Relaxed crystal structures

PtO(NO3)2 (Cmme), relaxed in r2SCAN+rVV10:
{"group": "Cmme", "cell": {"a": 6.596, "b": 14.214, "c": 5.316}, "sites": [["Pt", "4e", 0.25, 0.25, 0], ["N", "8m", 0, 0.0983, 0.2351], ["O", "4g", 0, 0.25, 0.8037], ["O", "8m", 0, 0.0147, 0.2597], ["O", "16o", 0.1711, 0.1429, 0.2353]]}

PtO(NO3)2 (P312), relaxed in r2SCAN+rVV10:
{"group": "P312", "cell": {"a": 5.371, "c": 14.809}, "sites": [["Pt", "1a", 0, 0, 0], ["Pt", "1c", "1/3", "2/3", 0], ["Pt", "1e", "2/3", "1/3", 0], ["O", "6l", 0.3333, 0.0001, 0.064], ["N", "1b", 0, 0, 0.5], ["O", "3k", 0.1348, 0.8652, 0.5], ["N", "1f", "2/3", "1/3", 0.5], ["O", "2i", "2/3", "1/3", 0.4245], ["N", "2g", 0, 0, 0.285], ["O", "6l", 0.8632, 0.1331, 0.285], ["N", "2h", "1/3", "2/3", 0.2895], ["O", "2h", "1/3", "2/3", 0.2142], ["O", "2h", "1/3", "2/3", 0.3648]]}

PtO(NO3)2 (I-4), relaxed in r2SCAN+rVV10:
{"group": "I-4", "cell": {"a": 10.887, "c": 9.684}, "sites": [["Pt", "8g", 0.0823, 0.114, 0.0994], ["O", "8g", 0.0971, -0.0701, 0.1107], ["O", "8g", 0.263, 0.1439, 0.053], ["O", "8g", 0.2947, -0.0354, -0.072], ["N", "8g", 0.3292, 0.0733, -0.0266], ["O", "8g", 0.4294, 0.1075, -0.0555], ["O", "8g", 0.083, 0.1373, 0.3018], ["N", "8g", 0.1809, 0.0876, 0.3744], ["O", "8g", 0.2596, 0.0338, 0.3101], ["O", "8g", 0.1744, 0.1067, 0.4964]]}

PtO(NO3)2 (P-3), relaxed in r2SCAN+rVV10:
{"group": "P-3", "cell": {"a": 5.383, "c": 28.32}, "sites": [["Pt", "2c", 0, 0, 0.0718], ["Pt", "2d", "1/3", "2/3", 0.0715], ["Pt", "2d", "2/3", "1/3", 0.072], ["O", "6g", 0.3329, -0.001, 0.1051], ["O", "6g", 0.6674, 0.0011, 0.0386], ["N", "2c", 0, 0, 0.2201], ["O", "6g", 0.8632, 0.1325, 0.22], ["N", "2d", "1/3", "2/3", 0.2226], ["O", "2d", "1/3", "2/3", 0.1832], ["O", "2d", "1/3", "2/3", 0.262], ["N", "2c", 0, 0, 0.3323], ["O", "6g", 0.1346, 0.8655, 0.3323], ["N", "2d", "2/3", "1/3", 0.332], ["O", "2d", "2/3", "1/3", 0.2925], ["O", "2d", "2/3", "1/3", 0.3714], ["N", "2c", 0, 0, 0.4441], ["O", "6g", 0.8655, 0.1345, 0.4441], ["N", "2d", "1/3", "2/3", 0.4441], ["O", "2d", "1/3", "2/3", 0.4047], ["O", "2d", "1/3", "2/3", 0.4836]]}

PtO(NO3)2 (Pc), relaxed in r2SCAN+rVV10:
{"group": "Pc", "cell": {"a": 30.66, "b": 6.218, "c": 5.415, "beta": 93.42}, "sites": [["Pt", "2a", 0, 0.125, 0], ["Pt", "2a", 0, 0.625, 0], ["Pt", "2a", 0.1322, 0.125, 0.0417], ["Pt", "2a", 0.1323, 0.625, 0.0419], ["O", "2a", 0.0304, 0.125, 0.343], ["O", "2a", 0.0304, 0.625, 0.3431], ["O", "2a", 0.9694, 0.1252, 0.6569], ["O", "2a", 0.9694, 0.6251, 0.657], ["O", "2a", 0.1629, 0.1246, 0.3846], ["O", "2a", 0.1628, 0.6253, 0.3852], ["O", "2a", 0.1018, 0.1251, 0.6988], ["O", "2a", 0.1018, 0.6249, 0.6988], ["N", "2a", 0.2953, 0.8295, 0.3196], ["N", "2a", 0.276, 0.674, 1.0576], ["O", "2a", 0.2672, 0.865, 0.4575], ["O", "2a", 0.3041, 0.6382, 0.9203], ["O", "2a", 0.3327, 0.8753, 0.3169], ["O", "2a", 0.2385, 0.63, 1.06], ["N", "2a", 0.443, 0.8291, 0.9054], ["N", "2a", 0.4216, 0.6709, 0.6507], ["O", "2a", 0.416, 0.8664, 0.0493], ["O", "2a", 0.4486, 0.6338, 0.5067], ["O", "2a", 0.4803, 0.8736, 0.8927], ["O", "2a", 0.3843, 0.6262, 0.6635], ["N", "2a", 0.5892, 0.8289, 0.4915], ["N", "2a", 0.5676, 0.671, 0.2371], ["O", "2a", 0.5624, 0.8666, 0.6358], ["O", "2a", 0.5945, 0.6331, 0.0929], ["O", "2a", 0.6265, 0.8729, 0.4781], ["O", "2a", 0.5303, 0.6272, 0.2503], ["N", "2a", 0.7359, 0.8249, 0.0894], ["N", "2a", 0.7151, 0.672, 0.8281], ["O", "2a", 0.7082, 0.8648, 0.2278], ["O", "2a", 0.7427, 0.6346, 0.6872], ["O", "2a", 0.7736, 0.863, 0.0855], ["O", "2a", 0.6776, 0.6296, 0.834], ["O", "2a", 0.8504, 0.0981, -0.0565], ["O", "2a", 0.8898, 0.099, -0.0447], ["O", "2a", 0.8472, 0.5801, -0.0692], ["O", "2a", 0.8866, 0.5843, -0.055]]}

PtO(NO3)2 (P21/m), relaxed in r2SCAN+rVV10:
{"group": "P2_1/m", "cell": {"a": 9.492, "b": 3.135, "c": 8.114, "beta": 78.49}, "sites": [["Pt", "2e", 0.1443, 0.25, 0.9674], ["O", "2e", 0.0498, 0.75, 0.1056], ["O", "2e", 0.334, 0.25, 0.0404], ["N", "2e", 0.3295, 0.25, 0.2087], ["O", "2e", 0.2119, 0.25, 0.3034], ["O", "2e", 0.4462, 0.25, 0.2458], ["O", "2e", 0.2373, 0.75, 0.8288], ["N", "2e", 0.2174, 0.75, 0.6251], ["O", "2e", 0.3325, 0.75, 0.5408], ["O", "2e", 0.097, 0.75, 0.6107]]}

PtO(NO3)2 (P42), relaxed in r2SCAN+rVV10:
{"group": "P4_2", "cell": {"a": 12.792, "c": 3.209}, "sites": [["Pt", "4d", 0.1781, 0.0091, 0], ["O", "4d", 0.1041, 0.0685, 0.5026], ["O", "4d", 0.264, 0.1381, -0.0642], ["O", "4d", 0.2366, -0.0679, 0.506], ["N", "4d", 0.3641, 0.1479, 0.0748], ["O", "4d", 0.4028, 0.0763, 0.2676], ["O", "4d", 0.4033, 0.2306, -0.0155], ["N", "4d", 0.3534, -0.1294, 0.525], ["O", "4d", 0.4134, -0.0868, 0.7384], ["O", "4d", 0.347, -0.2064, 0.3311]]}

PtO(NO3)2 (P42/m), no spin, relaxed in r2SCAN+rVV10:
{"group": "P4_2/m", "cell": {"a": 13.206, "c": 3.147}, "sites": [["Pt", "4j", 0.1743, 0.0072, 0], ["O", "4j", 0.1014, 0.067, 0.5], ["O", "4j", 0.2574, 0.1331, 0], ["O", "4j", 0.2345, -0.0676, 0.5], ["N", "4j", 0.3597, 0.1299, 0], ["O", "4j", 0.4006, 0.0478, 0], ["O", "4j", 0.4005, 0.2121, 0], ["N", "4j", 0.3567, -0.1416, 0.5], ["O", "4j", 0.4305, -0.0943, 0.5], ["O", "4j", 0.3289, -0.2252, 0.5]]}

PtO(NO3)2 (P21), relaxed in r2SCAN+rVV10:
{"group": "P2_1", "cell": {"a": 9.357, "b": 3.138, "c": 8.269, "beta": 81.4}, "sites": [["Pt", "2a", 0.1454, 0.25, 0.973], ["O", "2a", 0.052, 0.7506, 0.1044], ["O", "2a", 0.3378, 0.1951, 0.0505], ["N", "2a", 0.3429, 0.2806, 0.2107], ["O", "2a", 0.2367, 0.4373, 0.2924], ["O", "2a", 0.4562, 0.1876, 0.254], ["O", "2a", 0.2347, 0.7465, 0.8394], ["N", "2a", 0.2063, 0.789, 0.6456], ["O", "2a", 0.3052, 0.9675, 0.5728], ["O", "2a", 0.0969, 0.6376, 0.6206]]}

PtO(NO3)2 (P21/c), relaxed in r2SCAN+rVV10:
{"group": "P2_1/c", "cell": {"a": 3.145, "b": 9.397, "c": 16.245, "beta": 90.36}, "sites": [["Pt", "4e", 0.2496, 0.1418, -0.0118], ["O", "4e", 0.7532, 0.0631, 0.0532], ["O", "4e", 0.2019, 0.3432, 0.0287], ["N", "4e", 0.309, 0.3686, 0.1084], ["O", "4e", 0.4836, 0.2743, 0.1473], ["O", "4e", 0.2144, 0.4858, 0.1322], ["O", "4e", 0.7452, 0.2149, -0.078], ["N", "4e", 0.798, 0.1637, -0.1763], ["O", "4e", 0.9882, 0.2525, -0.2103], ["O", "4e", 0.6419, 0.0532, -0.1913]]}

Pt(NO2)2(NO3)6 (P-3), no spin, relaxed in r2SCAN+rVV10:
{"group": "P-3", "cell": {"a": 8.793, "c": 5.974}, "sites": [["Pt", "1a", 0, 0, 0], ["O", "6g", 0.1973, 0.135, 0.2183], ["N", "6g", 0.2591, 0.3066, 0.245], ["O", "6g", 0.1832, 0.3771, 0.1652], ["O", "6g", 0.3938, 0.3794, 0.3571], ["N", "2d", "2/3", "1/3", 0.3568], ["O", "2d", "2/3", "1/3", 0.1691], ["O", "2d", "2/3", "1/3", 0.5434]]}

PtO(NO3)2 (P-1), relaxed in r2SCAN+rVV10:
{"group": "P-1", "cell": {"a": 9.278, "b": 5.424, "c": 20.04, "alpha": 96.84, "beta": 98.51, "gamma": 89.97}, "sites": [["Pt", "1a", 0, 0, 0], ["Pt", "2i", 0.3328, -0.0013, -0.0015], ["Pt", "1e", 0.5, 0.5, 0], ["Pt", "2i", 0.166, 0.4985, -0.0024], ["O", "2i", 0.019, 0.3534, 0.0474], ["O", "2i", 0.3459, 0.3517, 0.0459], ["O", "2i", 0.6807, 0.3526, 0.0492], ["O", "2i", 0.1822, 0.8505, 0.0469], ["O", "2i", 0.5135, 0.8544, 0.0476], ["O", "2i", 0.8507, 0.8554, 0.0495], ["Pt", "2i", 0.77, -0.0348, 0.3132], ["O", "2i", 0.9262, 0.1913, 0.3693], ["N", "2i", 0.929, 0.2318, 0.4376], ["O", "2i", 0.8177, 0.2146, 0.4612], ["O", "2i", 1.0498, 0.2886, 0.4686], ["O", "2i", 0.6333, 0.2471, 0.3316], ["N", "2i", 0.5153, 0.2644, 0.2867], ["O", "2i", 0.506, 0.1631, 0.2289], ["O", "2i", 0.4194, 0.3944, 0.3089], ["O", "2i", 0.8129, 0.1572, 0.2383], ["N", "2i", 0.9418, 0.1426, 0.2154], ["O", "2i", 1.0398, 0.0218, 0.2425], ["O", "2i", 0.9476, 0.2601, 0.168], ["O", "2i", 0.6157, 0.7323, 0.2579], ["N", "2i", 0.6131, 0.6855, 0.1906], ["O", "2i", 0.7171, 0.7273, 0.1644], ["O", "2i", 0.4955, 0.5944, 0.161], ["O", "2i", 0.9007, 0.6792, 0.2924], ["N", "2i", 1.0223, 0.6539, 0.3342], ["O", "2i", 1.0388, 0.7526, 0.3923], ["O", "2i", 0.1123, 0.5194, 0.3088], ["O", "2i", 0.7274, 0.7797, 0.3906], ["N", "2i", 0.5988, 0.8003, 0.4121], ["O", "2i", 0.4965, 0.8914, 0.3786], ["O", "2i", 0.5939, 0.7177, 0.4659], ["N", "2i", 0.2704, 0.3417, 0.4103], ["O", "2i", 0.2515, 0.1444, 0.3867], ["O", "2i", 0.298, 0.5356, 0.4343], ["N", "2i", 0.2805, 0.6071, 0.211], ["O", "2i", 0.2339, 0.4327, 0.179], ["O", "2i", 0.3008, 0.7912, 0.2434]]}

PtO(NO3)2 (P-1), relaxed in r2SCAN+rVV10:
{"group": "P-1", "cell": {"a": 8.321, "b": 6.196, "c": 20.188, "alpha": 96.49, "beta": 89.81, "gamma": 101.19}, "sites": [["Pt", "1a", 0, 0, 0], ["Pt", "1c", 0, 0.5, 0], ["Pt", "2i", 0.3336, 0.3334, -0.0006], ["Pt", "2i", 0.3335, 0.8334, -0.0003], ["O", "2i", 0.2234, 0.0729, 0.0466], ["O", "2i", 0.2231, 0.5724, 0.0469], ["O", "2i", 0.5564, 0.4036, 0.0462], ["O", "2i", 0.5558, 0.9067, 0.0465], ["O", "2i", 0.8911, 0.739, 0.0466], ["O", "2i", 0.8907, 0.2393, 0.0469], ["Pt", "2i", 0.73, 0.1586, 0.3058], ["O", "2i", 0.8572, 0.4294, 0.3628], ["N", "2i", 0.8165, 0.4668, 0.4264], ["O", "2i", 0.7011, 0.3444, 0.4487], ["O", "2i", 0.9022, 0.6274, 0.458], ["O", "2i", 0.5425, 0.3157, 0.3261], ["N", "2i", 0.4209, 0.2968, 0.2816], ["O", "2i", 0.4232, 0.1915, 0.2273], ["O", "2i", 0.3129, 0.3944, 0.3021], ["O", "2i", 0.7585, 0.3719, 0.2357], ["N", "2i", 0.9062, 0.4436, 0.2133], ["O", "2i", 0.024, 0.3763, 0.2318], ["O", "2i", 0.9104, 0.5821, 0.1737], ["O", "2i", 0.6036, 0.8898, 0.2509], ["N", "2i", 0.6426, 0.8488, 0.1863], ["O", "2i", 0.7539, 0.972, 0.1629], ["O", "2i", 0.5558, 0.684, 0.1579], ["O", "2i", 0.915, 0.9965, 0.2838], ["N", "2i", 0.0374, 1.0109, 0.3267], ["O", "2i", 0.0402, 1.1166, 0.3811], ["O", "2i", 0.1428, 0.9083, 0.3051], ["O", "2i", 0.7024, 0.9484, 0.3763], ["N", "2i", 0.5529, 0.8652, 0.3956], ["O", "2i", 0.4343, 0.9248, 0.3747], ["O", "2i", 0.5496, 0.7269, 0.4349], ["N", "2i", 0.2773, 0.457, 0.4279], ["O", "2i", 0.2019, 0.5791, 0.4158], ["O", "2i", 0.3452, 0.3277, 0.4407], ["N", "2i", 0.1724, 0.8427, 0.1856], ["O", "2i", 0.2534, 0.7221, 0.1939], ["O", "2i", 0.1089, -0.0258, 0.1703]]}

PtO(NO3)2 (P21/c), relaxed in r2SCAN+rVV10:
{"group": "P2_1/c", "cell": {"a": 6.268, "b": 14.87, "c": 10.401, "beta": 92.22}, "sites": [["Pt", "4e", 0.1208, 0.0267, 0.3777], ["Pt", "4e", 0.3797, 0.528, 0.122], ["N", "4e", 0.1198, 0.5879, 0.6539], ["N", "4e", 0.1376, 0.6713, 0.2864], ["N", "4e", 0.3722, 0.202, 0.4316], ["N", "4e", 0.3816, 0.0817, 0.8506], ["O", "4e", 0.0347, 0.1831, 0.1787], ["O", "4e", 0.0697, 0.6429, 0.7338], ["O", "4e", 0.1315, 0.4996, 0.6892], ["O", "4e", 0.1283, 0.0523, 0.5711], ["O", "4e", 0.1297, 0.609, 0.1507], ["O", "4e", 0.1615, 0.6012, 0.5433], ["O", "4e", 0.1983, 0.2267, 0.4474], ["O", "4e", 0.313, 0.693, 0.3118], ["O", "4e", 0.3466, 0.092, 0.9627], ["O", "4e", 0.3675, 0.1079, 0.3398], ["O", "4e", 0.3741, 0.5521, 0.9291], ["O", "4e", 0.3713, 0.5056, 0.3111], ["O", "4e", 0.4251, 0.139, 0.7719], ["O", "4e", 0.452, 0.7242, 0.0449]]}

PtO(NO3)2 (P21/c), relaxed in HSE06+D3:
{"group": "P2_1/c", "cell": {"a": 6.279, "b": 15.11, "c": 10.447, "beta": 92.14}, "sites": [["Pt", "4e", 0.1201, 0.0263, 0.3795], ["Pt", "4e", 0.3806, 0.5269, 0.121], ["N", "4e", 0.1222, 0.5866, 0.6596], ["N", "4e", 0.1385, 0.6656, 0.28], ["N", "4e", 0.3719, 0.1949, 0.4277], ["N", "4e", 0.3802, 0.0821, 0.8449], ["O", "4e", 0.0319, 0.1796, 0.1858], ["O", "4e", 0.084, 0.6408, 0.74], ["O", "4e", 0.1271, 0.5003, 0.6941], ["O", "4e", 0.1281, 0.05, 0.5714], ["O", "4e", 0.1314, 0.6055, 0.1547], ["O", "4e", 0.157, 0.5988, 0.5496], ["O", "4e", 0.2004, 0.2198, 0.4457], ["O", "4e", 0.3122, 0.6861, 0.308], ["O", "4e", 0.3472, 0.0922, 0.9555], ["O", "4e", 0.3672, 0.1065, 0.3457], ["O", "4e", 0.3726, 0.5495, 0.9304], ["O", "4e", 0.3806, 0.5033, 0.3073], ["O", "4e", 0.4137, 0.1383, 0.7658], ["O", "4e", 0.4545, 0.7185, 0.0497]]}

PtO(NO3)2 (P-1), relaxed in HSE06+D3:
{"group": "P-1", "cell": {"a": 8.279, "b": 6.165, "c": 20.802, "alpha": 97.26, "beta": 89.39, "gamma": 101.07}, "sites": [["Pt", "1a", 0, 0, 0], ["Pt", "1c", 0, 0.5, 0], ["Pt", "2i", 0.3336, 0.3335, -0.0002], ["Pt", "2i", 0.3335, 0.8335, -0.0001], ["O", "2i", 0.2226, 0.0744, 0.0447], ["O", "2i", 0.2223, 0.5747, 0.045], ["O", "2i", 0.5562, 0.4061, 0.044], ["O", "2i", 0.5559, 0.9081, 0.0442], ["O", "2i", 0.89, 0.7406, 0.0442], ["O", "2i", 0.8897, 0.2408, 0.0444], ["Pt", "2i", 0.7267, 0.152, 0.3051], ["O", "2i", 0.8497, 0.4186, 0.3628], ["N", "2i", 0.8109, 0.456, 0.424], ["O", "2i", 0.6961, 0.3362, 0.446], ["O", "2i", 0.8975, 0.615, 0.4548], ["O", "2i", 0.537, 0.3052, 0.3247], ["N", "2i", 0.4171, 0.2931, 0.2827], ["O", "2i", 0.4184, 0.1917, 0.2293], ["O", "2i", 0.3106, 0.3919, 0.3036], ["O", "2i", 0.7585, 0.3672, 0.2391], ["N", "2i", 0.9013, 0.4291, 0.213], ["O", "2i", 0.0192, 0.3568, 0.2273], ["O", "2i", 0.9024, 0.5645, 0.175], ["O", "2i", 0.6037, 0.8881, 0.2491], ["N", "2i", 0.6404, 0.8507, 0.1867], ["O", "2i", 0.7542, 0.9696, 0.1647], ["O", "2i", 0.55, 0.6928, 0.1577], ["O", "2i", 0.9142, 0.9948, 0.2848], ["N", "2i", 0.034, 0.0038, 0.3262], ["O", "2i", 0.0359, 0.1074, 0.3793], ["O", "2i", 0.1378, 0.8998, 0.3051], ["O", "2i", 0.6964, 0.9413, 0.3719], ["N", "2i", 0.5503, 0.8634, 0.3935], ["O", "2i", 0.4301, 0.9193, 0.3743], ["O", "2i", 0.5506, 0.7332, 0.4328], ["N", "2i", 0.2741, 0.4509, 0.4307], ["O", "2i", 0.2023, 0.5753, 0.4192], ["O", "2i", 0.3423, 0.3229, 0.4424], ["N", "2i", 0.1758, 0.8268, 0.1842], ["O", "2i", 0.2474, 0.702, 0.1957], ["O", "2i", 0.1132, 0.9568, 0.1694]]}
